Relaxed structures from a DFT study of an adlayer of SiH3 on Cu(111)

They can include metastable forms and reference structures, such as a clean host or a free molecule. Learned potentials proposed many of the starting structures, and made any amorphous part.

A slab (Cu64H9Si3), relaxed in rev-vdW-DF2 with the first 32 atoms held:
76
Lattice="10.2041 0 0 -5.102 8.837 0 0 0 22.5" pbc="T T F"
Cu 1.276 0.736 6
Cu 3.826 0.736 6
Cu 6.378 0.736 6
Cu 8.929 0.736 6
Cu 0 2.946 6
Cu 2.551 2.946 6
Cu 5.102 2.946 6
Cu 7.653 2.946 6
Cu -1.276 5.155 6
Cu 1.275 5.155 6
Cu 3.826 5.155 6
Cu 6.378 5.155 6
Cu -2.551 7.364 6
Cu 0 7.364 6
Cu 2.551 7.364 6
Cu 5.102 7.364 6
Cu 0 0 8.083
Cu 2.551 0 8.083
Cu 5.102 0 8.083
Cu 7.653 0 8.083
Cu -1.276 2.209 8.083
Cu 1.275 2.209 8.083
Cu 3.826 2.209 8.083
Cu 6.378 2.209 8.083
Cu -2.551 4.418 8.083
Cu 0 4.418 8.083
Cu 2.551 4.418 8.083
Cu 5.102 4.418 8.083
Cu -3.827 6.628 8.083
Cu -1.276 6.628 8.083
Cu 1.276 6.628 8.083
Cu 3.826 6.628 8.083
Cu 2.534 1.484 10.145
Cu 5.074 1.506 10.149
Cu 1.242 3.71 10.145
Cu -0.031 5.912 10.137
Cu 3.794 8.119 10.132
Cu -0.043 1.485 10.151
Cu 7.619 1.475 10.166
Cu -1.303 3.711 10.151
Cu 3.811 3.693 10.171
Cu 6.332 3.691 10.17
Cu -2.567 5.901 10.151
Cu 2.508 5.918 10.163
Cu 5.068 5.924 10.153
Cu -3.864 8.118 10.158
Cu -1.292 8.113 10.155
Cu 1.243 8.107 10.172
Cu 3.795 0.739 12.228
Cu 1.25 0.771 12.191
Cu 6.304 0.753 12.219
Cu -0.042 2.957 12.191
Cu 2.486 2.974 12.184
Cu 7.629 2.977 12.176
Cu 3.778 5.19 12.186
Cu 6.342 5.202 12.184
Cu -2.607 7.392 12.19
Cu 8.886 0.761 12.259
Cu 5.06 3.02 12.323
Cu -1.315 5.181 12.261
Cu 1.223 5.182 12.25
Cu -0.046 7.356 12.268
Cu 2.536 7.402 12.252
Cu 5.054 7.402 12.259
Si 5.003 1.479 14.202
H 5.08 3.046 14.176
Si -0.047 5.88 14.305
Si 3.795 8.132 14.301
H 8.895 0.71 14.818
H 1.167 5.172 14.842
H -1.235 5.161 14.882
H -0.036 7.24 14.945
H 2.603 7.466 14.927
H 5.004 7.477 14.909
H 6.223 1.073 14.975
H 3.827 1.195 15.086

A slab (Cu64H12Si4), relaxed in rev-vdW-DF2 with the first 32 atoms held:
80
Lattice="10.2041 0 0 -5.102 8.837 0 0 0 22.5" pbc="T T F"
Cu 1.276 0.736 6
Cu 3.826 0.736 6
Cu 6.378 0.736 6
Cu 8.929 0.736 6
Cu 0 2.946 6
Cu 2.551 2.946 6
Cu 5.102 2.946 6
Cu 7.653 2.946 6
Cu -1.276 5.155 6
Cu 1.275 5.155 6
Cu 3.826 5.155 6
Cu 6.378 5.155 6
Cu -2.551 7.364 6
Cu 0 7.364 6
Cu 2.551 7.364 6
Cu 5.102 7.364 6
Cu 0 0 8.083
Cu 2.551 0 8.083
Cu 5.102 0 8.083
Cu 7.653 0 8.083
Cu -1.276 2.209 8.083
Cu 1.275 2.209 8.083
Cu 3.826 2.209 8.083
Cu 6.378 2.209 8.083
Cu -2.551 4.418 8.083
Cu 0 4.418 8.083
Cu 2.551 4.418 8.083
Cu 5.102 4.418 8.083
Cu -3.827 6.628 8.083
Cu -1.276 6.628 8.083
Cu 1.276 6.628 8.083
Cu 3.826 6.628 8.083
Cu -1.309 3.698 10.115
Cu 3.792 3.698 10.116
Cu -2.583 5.904 10.148
Cu -3.86 8.137 10.129
Cu 1.242 8.119 10.119
Cu -0.025 1.494 10.184
Cu 2.504 1.496 10.187
Cu 5.075 1.495 10.16
Cu 7.611 1.497 10.166
Cu 1.242 3.699 10.165
Cu 6.343 3.699 10.171
Cu -0.043 5.915 10.169
Cu 2.524 5.913 10.166
Cu 5.061 5.905 10.157
Cu -1.311 8.111 10.164
Cu 3.795 8.112 10.161
Cu 6.332 0.747 12.24
Cu 3.789 0.76 12.189
Cu 8.873 0.759 12.19
Cu -0.064 2.999 12.237
Cu 2.524 3.001 12.241
Cu 5.045 2.976 12.237
Cu 7.617 2.978 12.242
Cu -1.325 5.169 12.24
Cu 1.227 5.191 12.202
Cu 3.783 5.169 12.241
Cu 6.329 5.18 12.213
Cu -2.613 7.375 12.206
Cu -0.038 7.396 12.245
Cu 2.498 7.398 12.238
Cu 5.076 7.375 12.216
Cu 1.232 0.795 12.302
H 1.267 0.808 14.213
Si -3.914 8.092 14.201
Si -1.355 3.741 14.286
Si 3.772 3.735 14.289
Si 1.218 8.137 14.283
H -0.132 3.041 14.819
H 4.984 3.018 14.824
H 2.43 7.433 14.833
H 6.337 0.679 14.885
H 2.584 3.039 14.895
H 7.672 3.012 14.874
H -1.35 5.109 14.91
H 3.809 5.111 14.896
H 0.029 7.432 14.877
H -2.696 7.66 14.964
H 5.102 7.766 15.058

A slab (Cu64H12Si4), relaxed in rev-vdW-DF2 with the first 32 atoms held:
80
Lattice="10.2041 0 0 -5.102 8.837 0 0 0 22.5" pbc="T T F"
Cu 1.276 0.736 6
Cu 3.826 0.736 6
Cu 6.378 0.736 6
Cu 8.929 0.736 6
Cu 0 2.946 6
Cu 2.551 2.946 6
Cu 5.102 2.946 6
Cu 7.653 2.946 6
Cu -1.276 5.155 6
Cu 1.275 5.155 6
Cu 3.826 5.155 6
Cu 6.378 5.155 6
Cu -2.551 7.364 6
Cu 0 7.364 6
Cu 2.551 7.364 6
Cu 5.102 7.364 6
Cu 0 0 8.083
Cu 2.551 0 8.083
Cu 5.102 0 8.083
Cu 7.653 0 8.083
Cu -1.276 2.209 8.083
Cu 1.275 2.209 8.083
Cu 3.826 2.209 8.083
Cu 6.378 2.209 8.083
Cu -2.551 4.418 8.083
Cu 0 4.418 8.083
Cu 2.551 4.418 8.083
Cu 5.102 4.418 8.083
Cu -3.827 6.628 8.083
Cu -1.276 6.628 8.083
Cu 1.276 6.628 8.083
Cu 3.826 6.628 8.083
Cu -1.324 3.691 10.127
Cu 1.249 3.706 10.149
Cu 3.796 3.699 10.113
Cu -2.579 5.905 10.146
Cu -3.86 8.137 10.13
Cu 1.245 8.121 10.117
Cu -0.023 1.497 10.182
Cu 2.504 1.497 10.186
Cu 5.072 1.494 10.161
Cu 7.608 1.502 10.182
Cu 6.346 3.695 10.19
Cu -0.033 5.92 10.158
Cu 2.522 5.913 10.172
Cu 5.061 5.905 10.154
Cu -1.31 8.109 10.166
Cu 3.795 8.11 10.157
Cu 6.314 0.731 12.24
Cu 3.779 0.758 12.191
Cu 8.88 0.752 12.179
Cu -0.048 3.015 12.205
Cu 2.519 3.004 12.238
Cu 5.024 2.973 12.239
Cu -1.303 5.177 12.217
Cu 1.228 5.195 12.214
Cu 3.783 5.17 12.241
Cu 6.329 5.189 12.202
Cu -2.613 7.375 12.211
Cu -0.039 7.396 12.246
Cu 2.499 7.399 12.24
Cu 5.076 7.376 12.214
Cu 1.227 0.8 12.305
Cu 7.579 2.951 12.302
H 1.249 0.806 14.231
H 7.59 2.908 14.215
Si -1.345 3.804 14.206
Si -3.922 8.092 14.205
Si 3.743 3.74 14.294
Si 1.205 8.125 14.292
H 4.953 3.008 14.812
H 2.439 7.438 14.818
H 6.315 0.661 14.904
H -0.321 2.986 14.94
H 2.557 3.058 14.919
H 3.806 5.114 14.904
H 0.041 7.397 14.908
H -2.703 7.656 14.965
H -1.691 4.964 15.092
H 5.094 7.749 15.055

A slab (Cu64H12Si4), relaxed in rev-vdW-DF2 with the first 32 atoms held:
80
Lattice="10.2041 0 0 -5.102 8.837 0 0 0 22.5" pbc="T T F"
Cu 1.276 0.736 6
Cu 3.826 0.736 6
Cu 6.378 0.736 6
Cu 8.929 0.736 6
Cu 0 2.946 6
Cu 2.551 2.946 6
Cu 5.102 2.946 6
Cu 7.653 2.946 6
Cu -1.276 5.155 6
Cu 1.275 5.155 6
Cu 3.826 5.155 6
Cu 6.378 5.155 6
Cu -2.551 7.364 6
Cu 0 7.364 6
Cu 2.551 7.364 6
Cu 5.102 7.364 6
Cu 0 0 8.083
Cu 2.551 0 8.083
Cu 5.102 0 8.083
Cu 7.653 0 8.083
Cu -1.276 2.209 8.083
Cu 1.275 2.209 8.083
Cu 3.826 2.209 8.083
Cu 6.378 2.209 8.083
Cu -2.551 4.418 8.083
Cu 0 4.418 8.083
Cu 2.551 4.418 8.083
Cu 5.102 4.418 8.083
Cu -3.827 6.628 8.083
Cu -1.276 6.628 8.083
Cu 1.276 6.628 8.083
Cu 3.826 6.628 8.083
Cu -0.032 1.49 10.131
Cu 5.072 1.492 10.14
Cu -1.306 3.699 10.139
Cu 3.803 3.695 10.115
Cu -2.575 5.907 10.118
Cu 1.243 8.12 10.132
Cu 2.538 1.501 10.173
Cu 7.603 1.481 10.163
Cu 1.228 3.7 10.186
Cu 6.363 3.712 10.183
Cu -0.012 5.922 10.204
Cu 2.514 5.897 10.152
Cu 5.056 5.912 10.176
Cu -3.863 8.109 10.153
Cu -1.324 8.11 10.155
Cu 3.815 8.13 10.193
Cu 1.242 0.775 12.164
Cu 6.311 0.757 12.249
Cu 8.875 0.791 12.249
Cu -0.061 2.954 12.241
Cu 2.533 2.981 12.228
Cu 5.071 2.978 12.185
Cu 3.784 5.147 12.217
Cu -1.325 5.182 12.184
Cu 6.358 5.193 12.231
Cu -2.6 7.369 12.226
Cu 2.498 7.397 12.162
Cu 3.786 0.763 12.251
Cu 7.617 2.971 12.257
Cu 1.206 5.2 12.32
Cu -0.054 7.422 12.252
Cu 5.027 7.413 12.312
Si 2.578 4.473 14.222
Si -3.832 6.668 14.222
Si 5.047 0.033 14.297
Si 8.899 2.249 14.297
H 1.197 5.173 14.27
H 5.004 7.392 14.261
H 3.829 0.743 14.828
H 7.678 2.946 14.836
H 6.227 0.715 14.929
H 8.86 0.86 14.873
H -0.128 2.932 14.934
H -0.101 7.487 14.887
H 2.375 3.199 14.989
H 6.149 5.404 14.999
H -2.925 7.533 15.046
H 3.47 5.348 15.051

A slab (Cu64H15Si5), relaxed in rev-vdW-DF2 with the first 32 atoms held:
84
Lattice="10.2041 0 0 -5.102 8.837 0 0 0 22.5" pbc="T T F"
Cu 1.276 0.736 6
Cu 3.826 0.736 6
Cu 6.378 0.736 6
Cu 8.929 0.736 6
Cu 0 2.946 6
Cu 2.551 2.946 6
Cu 5.102 2.946 6
Cu 7.653 2.946 6
Cu -1.276 5.155 6
Cu 1.275 5.155 6
Cu 3.826 5.155 6
Cu 6.378 5.155 6
Cu -2.551 7.364 6
Cu 0 7.364 6
Cu 2.551 7.364 6
Cu 5.102 7.364 6
Cu 0 0 8.083
Cu 2.551 0 8.083
Cu 5.102 0 8.083
Cu 7.653 0 8.083
Cu -1.276 2.209 8.083
Cu 1.275 2.209 8.083
Cu 3.826 2.209 8.083
Cu 6.378 2.209 8.083
Cu -2.551 4.418 8.083
Cu 0 4.418 8.083
Cu 2.551 4.418 8.083
Cu 5.102 4.418 8.083
Cu -3.827 6.628 8.083
Cu -1.276 6.628 8.083
Cu 1.276 6.628 8.083
Cu 3.826 6.628 8.083
Cu 3.786 3.714 10.149
Cu -0.033 5.905 10.15
Cu 5.072 5.915 10.11
Cu -1.305 8.116 10.12
Cu 1.233 8.11 10.142
Cu 3.806 8.119 10.148
Cu -0.051 1.502 10.188
Cu 2.535 1.494 10.159
Cu 5.08 1.473 10.17
Cu 7.622 1.504 10.164
Cu -1.294 3.685 10.192
Cu 1.236 3.678 10.174
Cu 6.362 3.707 10.153
Cu -2.584 5.915 10.162
Cu 2.531 5.925 10.163
Cu -3.856 8.118 10.167
Cu 3.792 0.725 12.234
Cu 6.334 0.736 12.237
Cu 1.212 0.778 12.194
Cu 2.555 2.983 12.24
Cu 5.06 2.96 12.155
Cu -1.323 5.199 12.203
Cu 1.247 5.209 12.163
Cu 3.806 5.218 12.22
Cu 6.301 5.223 12.204
Cu -2.586 7.414 12.241
Cu -0.072 7.382 12.237
Cu 2.485 7.406 12.232
Cu 5.065 7.397 12.242
Cu 8.864 0.745 12.255
Cu 7.565 2.975 12.28
Cu -0.042 3.005 12.39
H 2.938 2.927 13.952
H 7.277 3.146 14.055
Si 1.378 2.854 14.284
Si -1.422 3.563 14.262
Si 5.066 5.892 14.272
Si -1.379 8.068 14.294
Si 2.46 8.78 14.283
H 8.842 0.535 14.806
H 3.813 0.641 14.815
H -1.461 4.96 14.808
H 3.841 5.234 14.846
H 5.097 7.282 14.845
H 6.455 0.746 14.903
H 6.243 5.179 14.876
H -0.2 7.342 14.88
H 2.374 7.404 14.88
H -2.586 7.463 14.951
H 1.264 1.597 15.088
H 1.263 4.024 15.217
H -1.07 2.682 15.424

A slab (Cu64H15Si5), relaxed in rev-vdW-DF2 with the first 32 atoms held:
84
Lattice="10.2041 0 0 -5.102 8.837 0 0 0 22.5" pbc="T T F"
Cu 1.276 0.736 6
Cu 3.826 0.736 6
Cu 6.378 0.736 6
Cu 8.929 0.736 6
Cu 0 2.946 6
Cu 2.551 2.946 6
Cu 5.102 2.946 6
Cu 7.653 2.946 6
Cu -1.276 5.155 6
Cu 1.275 5.155 6
Cu 3.826 5.155 6
Cu 6.378 5.155 6
Cu -2.551 7.364 6
Cu 0 7.364 6
Cu 2.551 7.364 6
Cu 5.102 7.364 6
Cu 0 0 8.083
Cu 2.551 0 8.083
Cu 5.102 0 8.083
Cu 7.653 0 8.083
Cu -1.276 2.209 8.083
Cu 1.275 2.209 8.083
Cu 3.826 2.209 8.083
Cu 6.378 2.209 8.083
Cu -2.551 4.418 8.083
Cu 0 4.418 8.083
Cu 2.551 4.418 8.083
Cu 5.102 4.418 8.083
Cu -3.827 6.628 8.083
Cu -1.276 6.628 8.083
Cu 1.276 6.628 8.083
Cu 3.826 6.628 8.083
Cu -0.032 1.496 10.14
Cu -1.314 3.69 10.127
Cu 3.815 3.685 10.149
Cu -0.034 5.899 10.143
Cu 2.529 5.901 10.139
Cu -3.85 8.111 10.135
Cu 1.245 8.124 10.137
Cu 3.776 8.108 10.144
Cu 2.516 1.465 10.177
Cu 5.053 1.506 10.185
Cu 7.635 1.493 10.178
Cu 1.244 3.717 10.162
Cu 6.336 3.69 10.221
Cu -2.583 5.878 10.169
Cu 5.086 5.915 10.182
Cu -1.281 8.113 10.163
Cu 1.197 0.75 12.236
Cu 8.889 0.745 12.244
Cu 6.337 0.775 12.184
Cu -0.04 2.982 12.212
Cu 2.488 2.958 12.169
Cu -1.283 5.154 12.226
Cu 3.773 5.171 12.191
Cu -2.586 7.367 12.152
Cu -0.011 7.357 12.231
Cu 2.494 7.387 12.238
Cu 5.044 7.426 12.218
Cu 3.756 0.708 12.254
Cu 7.643 2.963 12.262
Cu 1.258 5.188 12.254
Cu 6.351 5.211 12.29
Cu 5.038 2.965 12.409
H 3.633 0.323 13.951
H 6.37 5.559 14.039
Si 4.465 1.65 14.295
Si -1.175 3.701 14.269
Si 5.258 4.451 14.266
Si 1.319 6.653 14.294
Si 5.047 8.833 14.286
H 7.834 2.895 14.709
H 1.158 0.725 14.802
H 4.079 5.194 14.823
H 0.058 7.268 14.833
H 8.962 0.687 14.894
H 0.009 3.077 14.945
H -1.35 5.064 14.876
H 1.385 5.27 14.882
H 2.449 7.414 14.928
H 5.085 7.467 14.908
H 5.614 1.122 15.098
H 3.512 2.315 15.245
H 5.86 3.72 15.43

A slab (Cu64H15Si5), relaxed in rev-vdW-DF2 with the first 32 atoms held:
84
Lattice="10.2041 0 0 -5.102 8.837 0 0 0 22.5" pbc="T T F"
Cu 1.276 0.736 6
Cu 3.826 0.736 6
Cu 6.378 0.736 6
Cu 8.929 0.736 6
Cu 0 2.946 6
Cu 2.551 2.946 6
Cu 5.102 2.946 6
Cu 7.653 2.946 6
Cu -1.276 5.155 6
Cu 1.275 5.155 6
Cu 3.826 5.155 6
Cu 6.378 5.155 6
Cu -2.551 7.364 6
Cu 0 7.364 6
Cu 2.551 7.364 6
Cu 5.102 7.364 6
Cu 0 0 8.083
Cu 2.551 0 8.083
Cu 5.102 0 8.083
Cu 7.653 0 8.083
Cu -1.276 2.209 8.083
Cu 1.275 2.209 8.083
Cu 3.826 2.209 8.083
Cu 6.378 2.209 8.083
Cu -2.551 4.418 8.083
Cu 0 4.418 8.083
Cu 2.551 4.418 8.083
Cu 5.102 4.418 8.083
Cu -3.827 6.628 8.083
Cu -1.276 6.628 8.083
Cu 1.276 6.628 8.083
Cu 3.826 6.628 8.083
Cu -0.024 1.486 10.149
Cu -1.312 3.695 10.123
Cu -0.051 5.893 10.129
Cu 2.526 5.894 10.145
Cu -3.852 8.118 10.12
Cu 1.235 8.126 10.145
Cu 2.523 1.484 10.161
Cu 5.076 1.501 10.185
Cu 7.612 1.49 10.173
Cu 1.232 3.712 10.165
Cu 3.816 3.7 10.173
Cu 6.342 3.68 10.177
Cu -2.58 5.905 10.175
Cu 5.075 5.915 10.165
Cu -1.305 8.11 10.176
Cu 3.787 8.096 10.17
Cu 1.236 0.763 12.242
Cu 3.775 0.759 12.212
Cu 8.896 0.751 12.188
Cu -0.058 2.964 12.225
Cu 2.476 2.982 12.174
Cu 7.64 2.971 12.243
Cu -1.337 5.143 12.248
Cu 1.2 5.193 12.22
Cu 3.774 5.221 12.235
Cu 6.327 5.16 12.208
Cu -0.064 7.344 12.211
Cu -2.617 7.383 12.243
Cu 2.488 7.393 12.223
Cu 5.091 7.433 12.232
Cu 6.353 0.751 12.256
Cu 5.026 2.964 12.383
H 3.814 5.646 13.965
H 6.44 0.507 14.07
Si 5.241 1.488 14.258
Si -1.295 3.634 14.288
Si 4.57 4.302 14.282
Si 1.158 6.552 14.271
Si -3.881 8.175 14.29
H 2.37 7.352 14.684
H 1.33 0.732 14.85
H 4.097 0.698 14.821
H -0.039 3.014 14.837
H -2.674 7.435 14.81
H 7.779 2.862 14.907
H -1.378 5.012 14.885
H 1.322 5.208 14.922
H -0.022 7.215 14.922
H 5.134 7.548 14.96
H 5.765 4.772 15.052
H 3.603 3.664 15.235
H 5.786 2.281 15.41

A slab (Cu64H18Si6), relaxed in rev-vdW-DF2 with the first 32 atoms held:
88
Lattice="10.2041 0 0 -5.102 8.837 0 0 0 22.5" pbc="T T F"
Cu 1.276 0.736 6
Cu 3.826 0.736 6
Cu 6.378 0.736 6
Cu 8.929 0.736 6
Cu 0 2.946 6
Cu 2.551 2.946 6
Cu 5.102 2.946 6
Cu 7.653 2.946 6
Cu -1.276 5.155 6
Cu 1.275 5.155 6
Cu 3.826 5.155 6
Cu 6.378 5.155 6
Cu -2.551 7.364 6
Cu 0 7.364 6
Cu 2.551 7.364 6
Cu 5.102 7.364 6
Cu 0 0 8.083
Cu 2.551 0 8.083
Cu 5.102 0 8.083
Cu 7.653 0 8.083
Cu -1.276 2.209 8.083
Cu 1.275 2.209 8.083
Cu 3.826 2.209 8.083
Cu 6.378 2.209 8.083
Cu -2.551 4.418 8.083
Cu 0 4.418 8.083
Cu 2.551 4.418 8.083
Cu 5.102 4.418 8.083
Cu -3.827 6.628 8.083
Cu -1.276 6.628 8.083
Cu 1.276 6.628 8.083
Cu 3.826 6.628 8.083
Cu -0.02 1.508 10.101
Cu 5.077 1.495 10.144
Cu -0.022 5.927 10.137
Cu 5.082 5.904 10.111
Cu 2.523 1.501 10.154
Cu 7.637 1.498 10.163
Cu -1.313 3.697 10.162
Cu 1.253 3.703 10.156
Cu 3.821 3.689 10.204
Cu 6.331 3.686 10.213
Cu -2.585 5.92 10.157
Cu 2.542 5.91 10.162
Cu -3.843 8.121 10.152
Cu -1.284 8.106 10.191
Cu 1.235 8.111 10.194
Cu 3.797 8.121 10.151
Cu 1.198 0.786 12.182
Cu 3.775 0.773 12.184
Cu 6.344 0.785 12.187
Cu 8.935 0.776 12.189
Cu -0.047 2.981 12.215
Cu 2.488 3.016 12.236
Cu -1.32 5.194 12.163
Cu 1.23 5.202 12.175
Cu 3.834 5.195 12.229
Cu 6.315 5.207 12.216
Cu -2.602 7.422 12.25
Cu 2.527 7.435 12.241
Cu 5.069 7.381 12.178
Cu 7.623 3.019 12.278
Cu 5.052 2.947 12.436
Cu -0.041 7.396 12.399
H 2.113 3.03 13.932
H 7.91 2.983 14.034
H 2.804 7.429 13.992
H -2.917 7.457 13.985
Si -0.035 1.38 14.264
Si 6.466 2.406 14.283
Si 3.603 2.635 14.294
Si 5.112 6.072 14.258
Si 1.366 6.86 14.254
Si -1.408 7.209 14.32
H 6.625 0.979 14.725
H 1.508 5.424 14.682
H -0.047 2.79 14.795
H 5.179 7.458 14.827
H 1.173 0.723 14.871
H 8.969 0.706 14.87
H 3.499 1.279 14.911
H 6.268 5.338 14.875
H 3.865 5.497 14.851
H -1.41 5.887 15.033
H -1.212 8.277 15.343
H 3.796 3.589 15.422
H 6.147 3.175 15.526
H 1.071 7.632 15.504

A slab (Cu64H18Si6), relaxed in rev-vdW-DF2 with the first 32 atoms held:
88
Lattice="10.2041 0 0 -5.102 8.837 0 0 0 22.5" pbc="T T F"
Cu 1.276 0.736 6
Cu 3.826 0.736 6
Cu 6.378 0.736 6
Cu 8.929 0.736 6
Cu 0 2.946 6
Cu 2.551 2.946 6
Cu 5.102 2.946 6
Cu 7.653 2.946 6
Cu -1.276 5.155 6
Cu 1.275 5.155 6
Cu 3.826 5.155 6
Cu 6.378 5.155 6
Cu -2.551 7.364 6
Cu 0 7.364 6
Cu 2.551 7.364 6
Cu 5.102 7.364 6
Cu 0 0 8.083
Cu 2.551 0 8.083
Cu 5.102 0 8.083
Cu 7.653 0 8.083
Cu -1.276 2.209 8.083
Cu 1.275 2.209 8.083
Cu 3.826 2.209 8.083
Cu 6.378 2.209 8.083
Cu -2.551 4.418 8.083
Cu 0 4.418 8.083
Cu 2.551 4.418 8.083
Cu 5.102 4.418 8.083
Cu -3.827 6.628 8.083
Cu -1.276 6.628 8.083
Cu 1.276 6.628 8.083
Cu 3.826 6.628 8.083
Cu -0.024 1.507 10.102
Cu 5.079 1.495 10.144
Cu -0.025 5.925 10.134
Cu 5.079 5.903 10.113
Cu 2.525 1.501 10.162
Cu 7.635 1.496 10.156
Cu -1.302 3.704 10.159
Cu 1.265 3.695 10.16
Cu 3.821 3.688 10.216
Cu 6.332 3.689 10.204
Cu -2.587 5.917 10.164
Cu 2.541 5.915 10.158
Cu -3.844 8.122 10.153
Cu -1.287 8.11 10.198
Cu 1.229 8.104 10.187
Cu 3.794 8.123 10.152
Cu 1.19 0.789 12.184
Cu 3.779 0.79 12.191
Cu 6.344 0.764 12.181
Cu 8.923 0.776 12.191
Cu -0.028 2.983 12.215
Cu 7.636 3.013 12.23
Cu -1.316 5.207 12.175
Cu 1.237 5.192 12.162
Cu 3.808 5.202 12.233
Cu 6.291 5.198 12.225
Cu 2.514 7.42 12.241
Cu 5.066 7.38 12.177
Cu 2.499 3.018 12.287
Cu -2.616 7.437 12.254
Cu 5.077 2.944 12.435
Cu -0.045 7.389 12.398
H 8.043 3.013 13.92
H -2.857 7.447 14.035
H 2.845 7.449 13.97
H 2.254 2.984 14.073
Si 0.001 1.389 14.263
Si 3.682 2.373 14.289
Si 6.536 2.688 14.294
Si 5.024 6.092 14.263
Si -1.442 6.824 14.264
Si 1.331 7.247 14.315
H 3.495 0.95 14.729
H -1.618 5.405 14.722
H 8.948 0.744 14.781
H -0.012 2.796 14.801
H 3.841 5.33 14.802
H 4.886 7.483 14.808
H 1.146 0.694 14.941
H 6.594 1.342 14.939
H 6.234 5.554 14.95
H 1.306 5.936 15.048
H 1.153 8.333 15.318
H 6.368 3.673 15.396
H 4.051 3.122 15.533
H -1.076 7.599 15.497

A slab (Cu64H18Si6), relaxed in rev-vdW-DF2 with the first 32 atoms held:
88
Lattice="10.2041 0 0 -5.102 8.837 0 0 0 22.5" pbc="T T F"
Cu 1.276 0.736 6
Cu 3.826 0.736 6
Cu 6.378 0.736 6
Cu 8.929 0.736 6
Cu 0 2.946 6
Cu 2.551 2.946 6
Cu 5.102 2.946 6
Cu 7.653 2.946 6
Cu -1.276 5.155 6
Cu 1.275 5.155 6
Cu 3.826 5.155 6
Cu 6.378 5.155 6
Cu -2.551 7.364 6
Cu 0 7.364 6
Cu 2.551 7.364 6
Cu 5.102 7.364 6
Cu 0 0 8.083
Cu 2.551 0 8.083
Cu 5.102 0 8.083
Cu 7.653 0 8.083
Cu -1.276 2.209 8.083
Cu 1.275 2.209 8.083
Cu 3.826 2.209 8.083
Cu 6.378 2.209 8.083
Cu -2.551 4.418 8.083
Cu 0 4.418 8.083
Cu 2.551 4.418 8.083
Cu 5.102 4.418 8.083
Cu -3.827 6.628 8.083
Cu -1.276 6.628 8.083
Cu 1.276 6.628 8.083
Cu 3.826 6.628 8.083
Cu -0.02 1.507 10.101
Cu 5.077 1.494 10.145
Cu -0.022 5.926 10.136
Cu 5.081 5.903 10.111
Cu 2.523 1.5 10.155
Cu 7.637 1.497 10.163
Cu -1.313 3.696 10.162
Cu 1.254 3.702 10.156
Cu 3.821 3.688 10.205
Cu 6.332 3.685 10.212
Cu -2.585 5.92 10.156
Cu 2.542 5.909 10.162
Cu -3.844 8.119 10.152
Cu -1.284 8.105 10.191
Cu 1.235 8.111 10.194
Cu 3.796 8.12 10.152
Cu 1.198 0.783 12.182
Cu 3.775 0.77 12.186
Cu 6.345 0.784 12.188
Cu 8.935 0.774 12.19
Cu -0.047 2.979 12.215
Cu 2.488 3.013 12.237
Cu -1.32 5.193 12.163
Cu 1.231 5.201 12.175
Cu 3.834 5.193 12.23
Cu 6.314 5.205 12.215
Cu -2.601 7.419 12.249
Cu 2.527 7.433 12.241
Cu 5.068 7.379 12.18
Cu 7.625 3.017 12.277
Cu 5.052 2.944 12.438
Cu -0.041 7.395 12.401
H 2.111 3.025 13.934
H 7.912 2.988 14.035
H -2.921 7.445 13.984
H 2.803 7.425 13.999
Si -0.034 1.375 14.265
Si 6.472 2.402 14.282
Si 3.602 2.629 14.296
Si 5.113 6.062 14.259
Si 1.365 6.858 14.255
Si -1.412 7.199 14.321
H 6.64 0.977 14.722
H 1.509 5.427 14.692
H -0.045 2.787 14.792
H 5.183 7.452 14.818
H 1.172 0.718 14.873
H 8.969 0.705 14.874
H 3.499 1.27 14.91
H 6.264 5.327 14.883
H 3.862 5.496 14.852
H -1.411 5.874 15.027
H -1.219 8.262 15.35
H 3.797 3.582 15.424
H 6.143 3.165 15.526
H 1.059 7.639 15.498

A slab (Cu64H18Si6), relaxed in rev-vdW-DF2 with the first 32 atoms held:
88
Lattice="10.2041 0 0 -5.102 8.837 0 0 0 22.5" pbc="T T F"
Cu 1.276 0.736 6
Cu 3.826 0.736 6
Cu 6.378 0.736 6
Cu 8.929 0.736 6
Cu 0 2.946 6
Cu 2.551 2.946 6
Cu 5.102 2.946 6
Cu 7.653 2.946 6
Cu -1.276 5.155 6
Cu 1.275 5.155 6
Cu 3.826 5.155 6
Cu 6.378 5.155 6
Cu -2.551 7.364 6
Cu 0 7.364 6
Cu 2.551 7.364 6
Cu 5.102 7.364 6
Cu 0 0 8.083
Cu 2.551 0 8.083
Cu 5.102 0 8.083
Cu 7.653 0 8.083
Cu -1.276 2.209 8.083
Cu 1.275 2.209 8.083
Cu 3.826 2.209 8.083
Cu 6.378 2.209 8.083
Cu -2.551 4.418 8.083
Cu 0 4.418 8.083
Cu 2.551 4.418 8.083
Cu 5.102 4.418 8.083
Cu -3.827 6.628 8.083
Cu -1.276 6.628 8.083
Cu 1.276 6.628 8.083
Cu 3.826 6.628 8.083
Cu 1.256 3.716 10.101
Cu 6.352 3.703 10.145
Cu -3.847 8.112 10.111
Cu 1.253 8.136 10.136
Cu -0.03 1.492 10.151
Cu 2.534 1.491 10.152
Cu 5.093 1.477 10.192
Cu 7.612 1.483 10.194
Cu -1.292 3.706 10.163
Cu 3.798 3.709 10.155
Cu -2.597 5.894 10.212
Cu -0.037 5.905 10.162
Cu 2.529 5.911 10.156
Cu 5.096 5.897 10.205
Cu -1.309 8.128 10.157
Cu 3.818 8.119 10.161
Cu 1.241 0.752 12.18
Cu 3.775 0.791 12.25
Cu 8.904 0.805 12.241
Cu 0.006 2.984 12.189
Cu 2.473 2.993 12.182
Cu 5.051 2.98 12.186
Cu 7.621 2.993 12.188
Cu 1.229 5.189 12.216
Cu 3.764 5.223 12.238
Cu -2.616 7.413 12.215
Cu -0.043 7.402 12.163
Cu 2.507 7.411 12.174
Cu 5.108 7.402 12.229
Cu -1.305 5.227 12.276
Cu 6.336 0.767 12.402
Cu 6.328 5.154 12.439
H 3.391 5.229 13.937
H 3.457 0.808 13.985
H 9.188 0.804 13.991
H -1.013 5.2 14.032
Si 7.746 0.246 14.259
Si 4.965 0.558 14.321
Si 1.241 3.582 14.264
Si -2.456 4.621 14.284
Si 4.88 4.824 14.296
Si -3.822 8.265 14.257
H 7.911 3.196 14.729
H 2.784 7.654 14.707
H 1.337 0.819 14.815
H 1.232 4.991 14.796
H 0.039 2.91 14.867
H 2.446 2.921 14.873
H 4.771 3.462 14.899
H -2.664 7.541 14.881
H 5.138 7.685 14.851
H -0.137 8.065 15.02
H 5.155 1.615 15.356
H 5.075 5.767 15.432
H 7.454 1.039 15.498
H -2.775 5.392 15.526
